Relaxed structures: RbNa2H3

One point defect at a time was put into RbNa2H3: H interstitial; Rb interstitial; Li interstitial. The perfect cell has 30 atoms. Its lattice was held, and the atoms relaxed.

RbNa2H3 (Immm), relaxed in r2SCAN (VASP):
{"group": "Immm", "cell": {"a": 3.871, "b": 4.742, "c": 11.944}, "sites": [["H", "2c", 0, 0, 0.5], ["H", "4j", 0, 0.5, 0.2947], ["Na", "4i", 0, 0, 0.311], ["Rb", "2a", 0, 0, 0]]}

A neutral H interstitial in RbNa2H3 (Immm), 30-atom cell, spin-polarized, relaxed in r2SCAN (VASP):
31
Lattice="-5.806 -2.3709 -5.9719 -5.806 -2.3709 5.9719 -7.7413 4.7418 0" pbc="T T T"
Na -11.548 0.033 -3.804
Na -7.626 0.007 -3.811
H -7.656 -2.371 -3.682
H -11.56 2.414 -3.597
H -13.485 0.01 -2.571
H -9.609 0.005 -2.583
Na -9.576 -2.359 -2.437
Na -9.593 2.335 -2.355
Na -5.794 -2.346 -2.331
H -5.746 0.007 -2.35
H -13.586 -2.368 -0.126
Rb -15.386 -0.087 -0.084
Rb -11.601 0.133 -0.124
Rb -7.617 0.068 -0.068
H -9.619 2.337 -0.094
H -13.454 2.356 -0.075
H -5.764 2.407 -0.078
Rb -7.749 4.615 -0.12
Rb -3.813 0.011 -0.044
H -10.561 -2.371 0.391
H -11.221 -2.369 0.871
Na -13.495 2.366 2.168
Na -9.614 2.355 2.166
H -5.734 0.009 2.336
Na -9.588 -2.379 2.4
H -13.468 -0.01 2.368
H -9.603 -0.048 2.357
H -11.543 2.366 3.399
H -7.633 -2.391 3.496
Na -11.542 -0.007 3.63
Na -7.638 0.009 3.624

A neutral H interstitial in RbNa2H3 (Immm), 30-atom cell, spin-polarized, relaxed in PBEsol (GPAW):
31
Lattice="-5.7114 -2.3625 -5.9462 -5.7114 -2.3625 5.9462 -7.6151 4.7249 0" pbc="T T T"
Na -11.359 0.021 -3.788
Na -7.508 -0.002 -3.797
H -7.541 -2.366 -3.692
H -11.373 2.415 -3.643
H -13.265 0.01 -2.516
H -9.462 0.003 -2.505
Na -9.43 -2.361 -2.401
Na -5.7 -2.341 -2.315
H -5.651 0.008 -2.318
Na -9.445 2.342 -2.338
H -13.342 -2.36 -0.12
Rb -15.13 -0.096 -0.081
Rb -11.409 0.134 -0.114
Rb -7.495 0.08 -0.072
H -9.457 2.338 -0.089
H -13.225 2.353 -0.074
H -5.66 2.391 -0.077
Rb -7.615 4.599 -0.105
Rb -3.747 0.012 -0.043
H -10.369 -2.36 0.344
H -11.055 -2.356 0.824
Na -9.461 2.347 2.159
Na -13.279 2.361 2.154
H -9.448 -0.05 2.296
H -13.258 -0.011 2.315
H -5.642 0.006 2.289
Na -9.424 -2.367 2.381
H -11.36 2.354 3.447
H -7.508 -2.379 3.526
Na -11.359 -0.008 3.614
Na -7.514 0.003 3.618

A neutral Li interstitial in RbNa2H3 (Immm), 30-atom cell, relaxed in r2SCAN (VASP):
31
Lattice="-5.806 -2.3709 -5.9719 -5.806 -2.3709 5.9719 -7.7413 4.7418 0" pbc="T T T"
Na -7.633 0.016 -3.821
H -7.658 -2.384 -3.734
Na -11.575 -0.065 -3.595
H -11.633 2.336 -3.561
H -9.569 -0.03 -2.497
Na -9.362 -2.391 -2.357
H -13.611 0.018 -2.415
H -5.811 -0.013 -2.409
Na -5.831 -2.346 -2.258
Na -9.666 2.363 -2.34
Li -11.6 -2.412 -0.958
H -10.023 -2.432 -0.126
H -13.184 -2.345 -0.134
Rb -7.796 -0.008 -0.082
Rb -3.816 -0.022 -0.097
H -9.684 2.354 -0.083
H -5.84 -2.223 0.094
Rb -15.49 -0.001 0.059
Rb -11.679 0.364 0.052
H -5.769 2.193 0.099
Rb -7.68 4.327 0.083
Na -9.788 -2.401 2.159
H -9.77 -0.016 2.249
Na -9.693 2.344 2.214
Na -5.828 -2.317 2.375
H -13.523 0.014 2.395
H -5.801 -0.008 3.165
H -7.838 -2.358 3.469
Na -8.048 0.011 3.62
H -11.562 2.33 3.586
Na -11.605 -0.055 3.724

A neutral Li interstitial in RbNa2H3 (Immm), 30-atom cell, relaxed in PBEsol (GPAW):
31
Lattice="-5.7114 -2.3625 -5.9462 -5.7114 -2.3625 5.9462 -7.6151 4.7249 0" pbc="T T T"
H -7.52 -2.373 -3.757
Na -7.495 0.015 -3.811
Na -11.397 -0.084 -3.585
H -11.444 2.321 -3.592
H -13.39 0.017 -2.35
H -9.41 -0.027 -2.45
Na -9.176 -2.371 -2.334
H -5.712 -0.012 -2.348
Na -9.514 2.351 -2.327
Na -5.722 -2.335 -2.242
Li -11.427 -2.397 -0.95
H -13.036 -2.352 -0.134
H -9.821 -2.403 -0.125
Rb -7.664 0 -0.075
Rb -3.75 -0.024 -0.084
H -9.522 2.348 -0.081
Rb -11.481 0.362 0.041
H -5.766 -2.222 0.093
Rb -15.231 -0.011 0.059
H -5.644 2.194 0.095
Rb -7.551 4.316 0.065
Na -9.64 -2.403 2.14
H -9.622 -0.012 2.188
Na -9.53 2.351 2.197
H -13.3 0.015 2.343
Na -5.727 -2.306 2.359
H -5.711 -0.009 3.124
H -7.716 -2.355 3.491
Na -7.959 -0.005 3.603
H -11.369 2.325 3.62
Na -11.416 -0.052 3.704
